Relaxed surfaces of Na3OCl (Pm-3m)

Miller indices refer to the conventional cell with roughly a = 4.5 Å. A slab's termination, or an adsorbate's site, needn't be the most stable one. Unless it was free, the lattice is the bulk crystal's, which may come from another functional.

A (100) slab (4 Cl, 12 Na and 4 O atoms), relaxed in r2SCAN with the first 10 atoms held:
20
Lattice="4.4662 0 0 0 4.4662 0 0 0 30.4517" pbc="T T F"
Cl 0 0 11.876
Na 2.233 2.233 11.876
Na 2.233 0 14.109
Na 0 2.233 14.109
O 2.233 2.233 14.109
Cl 0 0 16.342
Na 2.233 2.233 16.342
Na 2.233 0 18.575
Na 0 2.233 18.575
O 2.233 2.233 18.575
Na 2.233 2.233 7.435
Cl 0 0 7.513
Na 2.233 0 9.646
Na 0 2.233 9.646
O 2.233 2.233 9.636
Cl 0 0 20.832
Na 2.233 2.233 20.808
O 2.233 2.233 23.024
Na 2.233 0 23.065
Na 0 2.233 23.065

A (100) slab (8 Cl, 24 Na and 8 O atoms), relaxed in r2SCAN:
40
Lattice="4.4662 0 0 0 8.9324 0 0 0 32.6848" pbc="T T F"
Na 2.233 2.566 7.463
Cl 0 4.062 7.519
Na 0 6.576 9.151
Na 2.233 4.519 9.497
O 2.233 2.17 9.617
O 2.233 6.723 9.635
Na 0 2.323 9.813
Na 2.233 8.888 9.961
Na 2.233 6.523 11.836
Cl 0 0.157 11.944
Na 2.233 2.351 11.905
Cl 0 4.382 11.861
Na 2.233 0.021 14.039
Na 0 2.229 14.127
O 2.233 2.258 14.138
O 2.233 6.706 14.075
Na 0 6.758 14.067
Na 2.233 4.478 14.212
Cl 0 0.012 16.336
Cl 0 4.479 16.349
Na 2.233 6.714 16.32
Na 2.233 2.247 16.365
Na 2.233 0.012 18.473
O 2.233 6.724 18.547
O 2.233 2.24 18.61
Na 0 2.292 18.618
Na 2.233 4.487 18.646
Na 0 6.695 18.558
Cl 0 4.624 20.741
Na 2.233 2.057 20.849
Na 2.233 6.817 20.779
Cl 0 8.849 20.824
Na 2.233 4.422 22.724
Na 0 6.789 22.872
O 2.233 2.257 23.049
O 2.233 6.636 23.068
Na 2.233 0.053 23.187
Na 0 2.11 23.533
Na 2.233 7.032 25.222
Cl 0 8.528 25.166

A (110) slab (5 Cl, 15 Na and 5 O atoms), relaxed in r2SCAN with the first 13 atoms held:
25
Lattice="4.4662 0 0 0 6.3162 0 0 0 30.6104" pbc="T T F"
Cl 0 0 12.147
Na 0 3.158 12.147
O 2.233 3.158 12.147
Na 2.233 1.579 13.726
Na 2.233 4.737 13.726
Na 0 0 15.305
O 2.233 0 15.305
Cl 0 3.158 15.305
Na 2.233 1.579 16.884
Na 2.233 4.737 16.884
Cl 0 0 18.463
Na 0 3.158 18.463
O 2.233 3.158 18.463
Na 2.233 4.331 7.982
Na 0 0.27 8.815
Cl 0 3.133 8.979
O 2.233 6.237 8.99
Na 2.233 1.731 10.36
Na 2.233 4.994 10.825
Na 2.233 4.994 19.786
Na 2.233 1.731 20.25
Cl 0 3.133 21.632
O 2.233 6.237 21.62
Na 0 0.27 21.795
Na 2.233 4.331 22.629

A (310) slab (16 Cl, 48 Na and 16 O atoms), relaxed in r2SCAN with the first 24 atoms held:
80
Lattice="8.9324 0 0 0 14.1234 0 0 0 26.1187" pbc="T T F"
Na 2.233 6.356 11.647
Na 6.699 6.356 11.647
Na 2.233 13.417 11.647
Na 6.699 13.417 11.647
Na 0 4.237 12.353
O 2.233 4.237 12.353
Na 4.466 4.237 12.353
O 6.699 4.237 12.353
Cl 0 11.299 12.353
Cl 4.466 11.299 12.353
Na 2.233 2.119 13.059
Na 6.699 2.119 13.059
Na 2.233 9.18 13.059
Na 6.699 9.18 13.059
Na 0 0 13.766
O 2.233 0 13.766
Na 4.466 0 13.766
O 6.699 0 13.766
Cl 0 7.062 13.766
Cl 4.466 7.062 13.766
Na 2.233 4.943 14.472
Na 6.699 4.943 14.472
Na 2.233 12.005 14.472
Na 6.699 12.005 14.472
Na 2.233 11.426 7.631
Na 2.233 4.925 7.753
Na 4.56 2.908 7.892
Na 8.839 2.908 7.892
O 2.233 2.829 8.127
O 6.699 2.604 8.186
Cl 0.183 9.79 8.284
Cl 4.284 9.79 8.284
Na 6.699 0.519 8.662
Na 6.699 7.55 8.816
Na 2.233 0.75 8.901
Na 2.233 7.992 8.901
Cl 0.179 5.902 9.255
Cl 4.287 5.902 9.255
O 2.233 12.691 9.431
Na 4.509 12.524 9.589
Na 8.889 12.524 9.589
O 6.699 12.683 9.59
Na 6.699 10.484 9.83
Na 6.699 3.405 10.206
Na 2.233 3.346 10.308
Na 2.233 10.634 10.443
O 6.699 8.43 10.861
Na 4.472 8.514 10.924
Na 8.927 8.514 10.924
Cl 0.127 1.373 11.047
Cl 4.339 1.373 11.047
O 2.233 8.492 11.015
Cl 4.593 2.864 15.072
Cl 8.805 2.864 15.072
O 6.699 9.869 15.104
Na 0.006 9.846 15.194
Na 4.461 9.846 15.194
O 2.233 9.93 15.258
Na 6.699 7.726 15.675
Na 6.699 0.891 15.811
Na 2.233 0.832 15.913
Na 2.233 7.876 16.289
O 2.233 5.677 16.529
Na 0.043 5.837 16.529
Na 4.423 5.837 16.529
O 6.699 5.669 16.688
Cl 4.646 12.458 16.864
Cl 8.753 12.458 16.864
Na 6.699 3.487 17.218
Na 6.699 10.368 17.218
Na 2.233 10.811 17.302
Na 2.233 3.718 17.456
Cl 4.649 8.57 17.835
Cl 8.75 8.57 17.835
O 2.233 1.633 17.933
O 6.699 1.408 17.992
Na 0.093 1.329 18.227
Na 4.373 1.329 18.227
Na 6.699 13.435 18.365
Na 6.699 6.934 18.488

A (210) slab (6 Cl, 18 Na and 6 O atoms), relaxed in r2SCAN with the first 10 atoms held:
30
Lattice="4.4662 0 0 0 9.9867 0 0 0 25.8054" pbc="T T F"
Na 2.233 2.996 11.405
Cl 0 7.989 11.405
Na 0 0.999 12.403
O 2.233 0.999 12.403
Na 2.233 5.992 12.403
Cl 0 3.995 13.402
Na 2.233 8.988 13.402
Na 2.233 1.997 14.401
Na 0 6.991 14.401
O 2.233 6.991 14.401
Na 2.233 1.002 7.668
Cl 0 5.918 7.684
Na 0 8.66 8.083
Na 2.233 4.282 8.295
O 2.233 9.035 8.452
Cl 0 2.324 8.556
Na 2.233 6.951 9.189
Na 0 5.085 10.327
O 2.233 4.976 10.42
Na 2.233 9.699 10.524
Cl 0 0.215 15.206
Na 2.233 4.933 15.228
Na 0 2.969 16.25
O 2.233 3.009 16.468
Na 2.233 7.813 16.541
Cl 0 5.796 17.234
Na 2.233 0.872 17.281
Na 2.233 4.49 18.092
O 2.233 8.997 18.355
Na 0 8.745 18.784
